Relaxed structures: Pnnm PtGe2(010) on P63/m Si3N4(10-10)

5 cells of PtGe2(010) on 4 of Si3N4(10-10), with [100] along [0001]; the film is strained by +3.4% and +0.8% in the plane and −1.5% along its normal. The learned potential PET-MAD placed the film on the substrate, for up to three pairs of terminations. DFT then relaxed up to 6 Å on each side of the interface, with the rest of the substrate held and the rest of the film rigid, and the same atoms of each slab alone.

The interface (40 Ge, 96 N, 20 Pt and 72 Si atoms), relaxed in r2SCAN+rVV10:
228
Lattice="5.8054 0 0 0 15.1942 0 0 0 43.2" pbc="T T F"
N 2.179 3.792 6.571
N 5.082 3.792 6.571
N 2.179 11.389 6.571
N 5.082 11.389 6.571
N 2.175 6.566 6.689
N 5.078 6.566 6.689
N 2.175 14.164 6.689
N 5.078 14.164 6.689
Si 0.724 7.366 6.751
Si 3.627 7.366 6.751
Si 0.724 14.963 6.751
Si 3.627 14.963 6.751
N 0.725 1.39 6.873
N 3.628 1.39 6.873
N 0.725 8.987 6.873
N 3.628 8.987 6.873
Si 2.177 2.332 7.277
Si 5.08 2.332 7.277
Si 2.177 9.929 7.277
Si 5.08 9.929 7.277
Si 2.178 5.009 7.645
Si 5.08 5.009 7.645
Si 2.178 12.606 7.645
Si 5.08 12.606 7.645
N 0.726 5.274 8.6
N 3.629 5.274 8.6
N 0.726 12.871 8.6
N 3.629 12.871 8.6
N 2.177 2.349 9.034
N 5.08 2.349 9.034
N 2.177 9.946 9.034
N 5.08 9.946 9.034
Si 0.726 2.409 9.976
Si 3.629 2.409 9.976
Si 0.726 10.006 9.976
Si 3.629 10.006 9.976
Si 0.724 5.399 10.337
Si 3.627 5.399 10.337
Si 0.724 12.996 10.337
Si 3.627 12.996 10.337
N 2.175 6.233 10.779
N 5.078 6.233 10.779
N 2.175 13.831 10.779
N 5.078 13.831 10.779
N 0.725 1.015 10.995
N 3.628 1.015 10.995
N 0.725 3.803 11.001
N 3.628 3.803 11.001
N 0.725 8.612 10.995
N 3.628 8.612 10.995
N 0.725 11.4 11.001
N 3.628 11.4 11.001
Si 2.177 0.215 11.488
Si 5.08 0.215 11.488
Si 2.177 7.812 11.488
Si 5.08 7.812 11.488
Si 0.726 3.583 12.723
Si 3.628 3.583 12.723
Si 0.726 11.18 12.723
Si 3.628 11.18 12.723
N 2.177 0 13.202
N 5.08 0 13.202
N 2.177 2.776 13.223
N 5.08 2.776 13.223
N 2.177 7.597 13.202
N 5.08 7.597 13.202
N 2.177 10.373 13.223
N 5.08 10.373 13.223
N 0.726 5.169 13.424
N 3.628 5.169 13.424
N 0.726 12.766 13.424
N 3.628 12.766 13.424
Si 2.177 6.005 13.873
Si 5.08 6.005 13.873
Si 2.177 13.602 13.873
Si 5.08 13.602 13.873
Si 2.177 1.377 14.246
Si 5.08 1.377 14.246
Si 2.177 8.974 14.246
Si 5.08 8.974 14.246
N 0.726 1.406 15.194
N 3.628 1.406 15.194
N 0.726 9.003 15.194
N 3.628 9.003 15.194
N 2.177 6.191 15.596
N 5.08 6.191 15.596
N 2.177 13.788 15.596
N 5.08 13.788 15.596
Si 0.726 6.22 16.545
Si 3.628 6.22 16.545
Si 0.726 13.817 16.545
Si 3.628 13.817 16.545
Si 0.726 1.592 16.917
Si 3.628 1.592 16.917
Si 0.726 9.189 16.917
Si 3.628 9.189 16.917
N 2.177 2.428 17.367
N 5.08 2.428 17.367
N 2.177 10.025 17.367
N 5.08 10.025 17.367
N 0.726 0 17.588
N 3.628 0 17.588
N 0.726 4.821 17.568
N 3.628 4.821 17.568
N 0.726 7.597 17.588
N 3.628 7.597 17.588
N 0.726 12.418 17.568
N 3.628 12.418 17.568
Si 2.177 4.014 18.067
Si 5.08 4.014 18.067
Si 2.177 11.611 18.067
Si 5.08 11.611 18.067
Si 0.726 7.382 19.303
Si 3.628 7.382 19.303
Si 0.726 14.979 19.303
Si 3.628 14.979 19.303
N 2.177 3.811 19.78
N 5.08 3.8 19.778
N 2.178 6.575 19.813
N 5.079 6.574 19.813
N 2.171 11.405 19.768
N 5.076 11.403 19.782
N 2.174 14.174 19.8
N 5.08 14.176 19.814
N 0.727 1.377 19.98
N 3.618 1.377 19.985
N 0.729 8.973 19.978
N 3.621 8.975 19.99
Si 2.17 2.217 20.434
Si 5.077 2.202 20.431
Si 2.17 9.817 20.437
Si 5.082 9.802 20.438
Si 2.179 5.178 20.846
Si 5.082 5.168 20.838
Si 2.163 12.773 20.822
Si 5.075 12.773 20.844
N 0.724 5.191 21.795
N 3.635 5.178 21.8
N 0.73 12.8 21.794
N 3.604 12.812 21.774
N 5.076 2.35 22.144
N 5.096 9.966 22.145
N 2.16 10.08 22.147
N 2.159 2.429 22.159
Si 0.715 2.378 23.105
Si 3.617 2.368 23.083
Si 0.732 9.992 23.129
Si 3.62 9.975 23.056
Si 3.635 5.239 23.546
Si 0.732 5.256 23.539
Si 0.716 12.829 23.545
Si 3.579 12.868 23.505
N 3.61 8.43 23.811
N 3.597 0.865 23.924
N 0.809 8.449 23.94
N 5.058 13.671 23.925
N 0.709 0.891 24.015
N 2.185 6.043 23.994
N 5.087 6.09 24.039
N 2.147 13.689 24.083
N 3.711 3.649 24.224
N 0.647 3.682 24.218
N 3.642 11.288 24.167
N 0.589 11.278 24.251
Si 5.05 0.108 24.435
Si 5.098 7.774 24.383
Si 2.24 7.673 24.601
Si 2.167 0.167 24.653
Ge 5.121 3.371 25.59
Ge 4.868 11.301 25.659
Ge 4.8 8.666 26.52
Ge 4.735 14.671 26.676
Pt 2.564 0.649 26.966
Pt 2.768 7.318 26.985
Pt 3.054 12.89 26.997
Pt 2.884 3.654 27.058
Ge 4.582 5.541 27.069
Pt 2.844 10.148 27.133
Ge 0.851 2.328 27.589
Ge 0.862 11.578 27.616
Ge 1.22 5.459 27.66
Ge 0.976 14.25 27.842
Ge 0.959 8.652 27.892
Ge 3.831 0.825 29.187
Ge 3.766 3.811 29.319
Ge 3.804 13.007 29.312
Ge 3.775 7.036 29.355
Ge 3.799 9.997 29.382
Pt 5.66 5.399 29.911
Pt 5.661 2.329 29.951
Pt 5.666 11.523 29.958
Pt 5.742 8.464 30.108
Pt 5.742 14.515 30.094
Ge 1.818 0.873 30.753
Ge 1.737 3.861 30.766
Ge 1.743 6.88 30.813
Ge 1.764 10.016 30.808
Ge 1.789 12.972 30.792
Ge 4.649 2.368 32.299
Ge 4.649 5.407 32.299
Ge 4.649 8.446 32.299
Ge 4.649 11.485 32.299
Ge 4.649 14.524 32.299
Pt 2.782 0.849 33.091
Pt 2.782 3.888 33.091
Pt 2.782 6.927 33.091
Pt 2.782 9.966 33.091
Pt 2.782 13.005 33.091
Ge 0.877 2.368 33.777
Ge 0.877 5.407 33.777
Ge 0.877 8.445 33.777
Ge 0.877 11.484 33.777
Ge 0.877 14.523 33.777
Ge 3.882 0.844 35.368
Ge 3.882 3.883 35.368
Ge 3.882 6.922 35.368
Ge 3.882 9.961 35.368
Ge 3.882 12.999 35.368
Pt 5.748 2.366 36.063
Pt 5.748 5.405 36.063
Pt 5.748 8.444 36.063
Pt 5.748 11.482 36.063
Pt 5.748 14.521 36.063
Ge 1.77 0.849 36.653
Ge 1.77 3.888 36.653
Ge 1.77 6.927 36.653
Ge 1.77 9.966 36.653
Ge 1.77 13.005 36.653

The strained slab of Pnnm PtGe2(010) alone (40 Ge and 20 Pt atoms), relaxed in r2SCAN+rVV10:
60
Lattice="5.8054 0 0 0 15.1942 0 0 0 24" pbc="T T F"
Ge 4.608 8.272 6.81
Ge 4.609 14.738 6.815
Ge 4.635 2.396 6.942
Ge 4.635 5.427 6.94
Ge 4.476 11.504 7.639
Pt 2.776 1.01 7.733
Pt 2.809 3.909 7.69
Pt 2.773 6.808 7.734
Pt 2.79 9.636 7.776
Pt 2.791 13.374 7.776
Ge 0.797 8.325 8.331
Ge 1.151 11.505 8.304
Ge 0.8 14.686 8.332
Ge 0.849 2.442 8.353
Ge 0.848 5.376 8.352
Ge 3.763 0.894 9.96
Ge 3.766 3.91 9.959
Ge 3.763 6.927 9.96
Ge 3.771 9.927 10.006
Ge 3.772 13.087 10.007
Pt 5.665 11.507 10.56
Pt 5.654 2.405 10.659
Pt 5.654 5.416 10.659
Pt 5.663 8.423 10.67
Pt 5.663 14.593 10.669
Ge 1.742 0.891 11.438
Ge 1.739 3.911 11.434
Ge 1.742 6.932 11.438
Ge 1.712 9.983 11.427
Ge 1.711 13.032 11.427
Ge 4.62 2.394 12.944
Ge 4.62 5.433 12.944
Ge 4.62 8.471 12.944
Ge 4.62 11.51 12.944
Ge 4.62 14.549 12.944
Pt 2.753 0.875 13.736
Pt 2.753 3.914 13.736
Pt 2.753 6.952 13.736
Pt 2.753 9.991 13.736
Pt 2.753 13.03 13.736
Ge 0.848 2.393 14.421
Ge 0.848 5.432 14.421
Ge 0.848 8.471 14.421
Ge 0.848 11.51 14.421
Ge 0.848 14.549 14.421
Ge 3.853 0.87 16.012
Ge 3.853 3.908 16.012
Ge 3.853 6.947 16.012
Ge 3.853 9.986 16.012
Ge 3.853 13.025 16.012
Pt 5.719 2.392 16.707
Pt 5.719 5.43 16.707
Pt 5.719 8.469 16.707
Pt 5.719 11.508 16.707
Pt 5.719 14.547 16.707
Ge 1.741 0.875 17.298
Ge 1.741 3.914 17.298
Ge 1.741 6.952 17.298
Ge 1.741 9.991 17.298
Ge 1.741 13.03 17.298
